Relaxed structures from a DFT study of gaseous In(allyl)Me; name: (allyl)(methyl)indium

They can include metastable forms and fragments. An ion may have rearranged or come apart. Learned potentials proposed many of the starting structures.

The neutral form of In(allyl)Me (4 C, 8 H and 1 In atoms, doublet), relaxed in ωB97X-D3(BJ):
13
pbc="F F F"
In -0.038 -0.762 -1.6
C -1.058 1.68 0.881
C 0.148 1.173 0.572
C 0.762 1.144 -0.78
H -1.458 1.62 1.897
H -1.671 2.192 0.13
H 0.711 0.667 1.369
H 1.86 1.099 -0.758
H 0.436 1.973 -1.424
C 0.059 -2.482 -0.256
H 1.111 -2.665 0.02
H -0.357 -3.392 -0.71
H -0.505 -2.245 0.66

The cation of In(allyl)Me (4 C, 8 H and 1 In atoms, charge +1, singlet), relaxed in ωB97X-D3(BJ):
13
pbc="F F F"
In 0.422 -0.909 -0.642
C -1.012 1.969 0.982
C 0.251 1.654 0.668
C 0.693 1.175 -0.695
H -1.273 2.316 1.985
H -1.822 1.926 0.244
H 1.032 1.733 1.434
H 1.743 1.411 -0.922
H 0.064 1.568 -1.51
C 0.027 -2.943 -0.416
H 0.87 -3.422 0.104
H -0.102 -3.403 -1.407
H -0.893 -3.075 0.174
